Relaxed structures: I4/mmm WSi2(001) on P63/mmc La(0001)

6 cells of WSi2(001) on 5 of La(0001), with [010] along [1-100]; the film is strained by +1.4% and −2.5% in the plane and +0.3% along its normal. The learned potential PET-MAD placed the film on the substrate, for up to three pairs of terminations. DFT then relaxed up to 6 Å on each side of the interface, with the rest of the substrate held and the rest of the film rigid, and the same atoms of each slab alone.

The interface (20 La, 36 Si and 18 W atoms), relaxed in r2SCAN+rVV10:
74
Lattice="0 6.4957 0 -9.3757 -3.2478 0 0 0 34.56" pbc="T T F"
La -9.372 -1.089 6.65
La -5.621 -1.089 6.65
La -7.496 2.159 6.65
La -3.746 2.159 6.65
La -1.871 5.407 6.65
La -7.489 -0.012 9.419
La -3.738 -0.012 9.419
La -9.364 3.236 9.419
La -5.613 3.236 9.419
La -1.863 3.236 9.419
La -1.574 5.407 12.373
La -9.074 -1.031 12.487
La -5.369 -1.048 12.452
La -7.102 2.146 12.488
La -3.365 2.107 12.541
La -8.069 -2.656 15.289
La -4.18 3.869 15.342
La -6.152 0.624 15.625
La -2.52 0.579 15.647
La -0.391 3.832 15.643
Si -7.785 -0.914 17.72
Si -4.572 -0.909 17.736
Si -7.801 2.11 17.722
Si -4.55 2.108 17.726
Si -1.504 2.23 17.806
Si -1.487 5.453 17.801
W -9.292 -2.646 19.034
W -6.181 3.847 18.971
W -3.072 3.843 19.047
W -9.328 0.597 19.118
W -6.177 0.601 19.08
W -3.026 0.592 19.122
Si -7.729 -1.036 20.316
Si -4.631 -1.036 20.322
Si -7.732 2.233 20.316
Si -4.63 2.229 20.319
Si -1.491 2.222 20.356
Si -1.489 5.467 20.354
Si -9.3 -2.651 21.645
Si -6.182 0.598 21.649
Si -6.181 3.845 21.631
Si -3.061 3.845 21.647
Si -9.292 0.597 21.658
Si -3.067 0.596 21.66
W -7.743 -1.027 22.965
W -4.618 -1.027 22.965
W -7.743 2.221 22.965
W -4.618 2.221 22.965
W -1.493 2.221 22.965
W -1.493 5.469 22.965
Si -9.304 -2.652 24.259
Si -9.304 0.596 24.259
Si -6.179 0.596 24.259
Si -3.054 0.596 24.259
Si -6.179 3.844 24.259
Si -3.054 3.844 24.259
Si -7.739 -1.03 25.568
Si -4.614 -1.03 25.568
Si -7.739 2.218 25.568
Si -4.614 2.218 25.568
Si -1.489 2.218 25.568
Si -1.489 5.466 25.568
W -9.303 -2.653 26.815
W -9.303 0.595 26.815
W -6.178 0.595 26.815
W -3.052 0.595 26.815
W -6.178 3.842 26.815
W -3.052 3.842 26.815
Si -7.737 -1.031 28.109
Si -4.611 -1.03 28.109
Si -7.737 2.217 28.109
Si -4.611 2.217 28.109
Si -1.486 2.217 28.109
Si -1.486 5.465 28.109

The strained slab of I4/mmm WSi2(001) alone (36 Si and 18 W atoms), relaxed in r2SCAN+rVV10:
54
Lattice="0 6.4957 0 -9.3757 -3.2478 0 0 0 24" pbc="T T F"
Si -7.722 -1.066 6.851
Si -4.597 -1.066 6.851
Si -7.722 2.182 6.851
Si -4.597 2.182 6.851
Si -1.471 2.182 6.851
Si -1.471 5.43 6.851
W -9.284 -2.69 8.119
W -9.284 0.558 8.119
W -6.159 0.558 8.119
W -3.034 0.558 8.119
W -6.159 3.806 8.119
W -3.034 3.806 8.119
Si -7.722 -1.066 9.386
Si -4.597 -1.066 9.386
Si -7.722 2.182 9.386
Si -4.597 2.182 9.386
Si -1.472 2.182 9.386
Si -1.471 5.43 9.386
Si -9.285 -2.689 10.688
Si -9.285 0.559 10.688
Si -6.16 0.559 10.688
Si -3.035 0.559 10.688
Si -6.16 3.806 10.688
Si -3.035 3.806 10.688
W -7.723 -1.065 11.999
W -4.598 -1.065 11.999
W -7.723 2.183 11.999
W -4.598 2.183 11.999
W -1.472 2.183 11.999
W -1.472 5.43 11.999
Si -9.284 -2.69 13.293
Si -9.284 0.558 13.293
Si -6.159 0.558 13.293
Si -3.034 0.558 13.293
Si -6.159 3.806 13.293
Si -3.034 3.806 13.293
Si -7.719 -1.068 14.602
Si -4.594 -1.068 14.602
Si -7.719 2.18 14.602
Si -4.594 2.18 14.602
Si -1.468 2.18 14.602
Si -1.468 5.428 14.602
W -9.283 -2.692 15.849
W -9.283 0.556 15.849
W -6.157 0.556 15.849
W -3.032 0.556 15.849
W -6.157 3.804 15.849
W -3.032 3.804 15.849
Si -7.716 -1.069 17.143
Si -4.591 -1.069 17.143
Si -7.716 2.179 17.143
Si -4.591 2.179 17.143
Si -1.466 2.179 17.143
Si -1.466 5.427 17.143
